Relaxed structures from a DFT study of a single Cu adatom on Co(0001) with Sb in a quarter of its top layer

They can include metastable forms and reference structures, such as a clean host or a free molecule. Learned potentials proposed many of the starting structures, and made any amorphous part.

A clean slab (Co60Sb4, net moment 108.3 μB), relaxed in r2SCAN+rVV10 with the first 32 atoms held:
64
Lattice="9.8556 0 0 4.9278 8.5352 0 0 0 21.5" pbc="T T F"
Co 0 0 2
Co 2.464 0 2
Co 4.928 0 2
Co 7.392 0 2
Co 1.232 2.134 2
Co 3.696 2.134 2
Co 6.16 2.134 2
Co 8.624 2.134 2
Co 2.464 4.268 2
Co 4.928 4.268 2
Co 7.392 4.268 2
Co 9.856 4.268 2
Co 3.696 6.401 2
Co 6.16 6.401 2
Co 8.624 6.401 2
Co 11.088 6.401 2
Co 2.464 1.423 4.003
Co 4.928 1.423 4.003
Co 7.392 1.423 4.003
Co 9.856 1.423 4.003
Co 3.696 3.556 4.003
Co 6.16 3.556 4.003
Co 8.624 3.556 4.003
Co 11.088 3.556 4.003
Co 4.928 5.69 4.003
Co 7.392 5.69 4.003
Co 9.856 5.69 4.003
Co 12.319 5.69 4.003
Co 6.16 7.824 4.003
Co 8.624 7.824 4.003
Co 11.088 7.824 4.003
Co 13.551 7.824 4.003
Co 0 0 5.992
Co 2.464 0.026 6.031
Co 4.928 0 5.992
Co 7.392 0.026 6.031
Co 1.255 2.121 6.031
Co 3.673 2.121 6.031
Co 6.183 2.121 6.031
Co 8.601 2.121 6.031
Co 2.464 4.268 5.992
Co 4.928 4.294 6.031
Co 7.392 4.268 5.992
Co 9.856 4.294 6.031
Co 3.719 6.388 6.031
Co 6.137 6.388 6.031
Co 8.647 6.388 6.031
Co 11.065 6.388 6.031
Co 4.928 1.427 7.947
Co 9.856 1.427 7.947
Co 3.7 3.554 7.947
Co 6.155 3.554 7.947
Co 8.628 3.554 7.947
Co 11.083 3.554 7.947
Co 7.392 5.695 7.947
Co 12.32 5.695 7.947
Co 6.164 7.821 7.947
Co 8.619 7.821 7.947
Co 11.092 7.821 7.947
Co 13.547 7.821 7.947
Sb 2.464 1.423 8.933
Sb 7.392 1.423 8.933
Sb 4.928 5.69 8.933
Sb 9.856 5.69 8.933

A clean slab (Co60Sb4, net moment 103.5 μB), relaxed in RPBE with the first 32 atoms held:
64
Lattice="10.0624 0 0 5.0312 8.7143 0 0 0 21.9511" pbc="T T F"
Co 0 0 2.042
Co 2.516 0 2.042
Co 5.031 0 2.042
Co 7.547 0 2.042
Co 1.258 2.179 2.042
Co 3.773 2.179 2.042
Co 6.289 2.179 2.042
Co 8.805 2.179 2.042
Co 2.516 4.357 2.042
Co 5.031 4.357 2.042
Co 7.547 4.357 2.042
Co 10.062 4.357 2.042
Co 3.773 6.536 2.042
Co 6.289 6.536 2.042
Co 8.805 6.536 2.042
Co 11.32 6.536 2.042
Co 2.516 1.452 4.087
Co 5.031 1.452 4.087
Co 7.547 1.452 4.087
Co 10.062 1.452 4.087
Co 3.773 3.631 4.087
Co 6.289 3.631 4.087
Co 8.805 3.631 4.087
Co 11.32 3.631 4.087
Co 5.031 5.809 4.087
Co 7.547 5.809 4.087
Co 10.062 5.809 4.087
Co 12.578 5.809 4.087
Co 6.289 7.988 4.087
Co 8.805 7.988 4.087
Co 11.32 7.988 4.087
Co 13.836 7.988 4.087
Co 0 0 6.129
Co 2.516 0.024 6.149
Co 5.031 0 6.129
Co 7.547 0.024 6.149
Co 1.279 2.167 6.149
Co 3.753 2.167 6.149
Co 6.31 2.167 6.149
Co 8.784 2.167 6.149
Co 2.516 4.357 6.129
Co 5.031 4.381 6.149
Co 7.547 4.357 6.129
Co 10.062 4.381 6.149
Co 3.794 6.524 6.149
Co 6.268 6.524 6.149
Co 8.825 6.524 6.149
Co 11.299 6.524 6.149
Co 5.031 1.455 8.108
Co 10.062 1.455 8.108
Co 3.776 3.629 8.108
Co 6.286 3.629 8.108
Co 8.807 3.629 8.108
Co 11.318 3.629 8.108
Co 7.547 5.813 8.108
Co 12.578 5.813 8.108
Co 6.292 7.987 8.108
Co 8.802 7.987 8.108
Co 11.323 7.987 8.108
Co 13.833 7.987 8.108
Sb 2.516 1.452 9.054
Sb 7.547 1.452 9.054
Sb 5.031 5.809 9.054
Sb 10.062 5.809 9.054
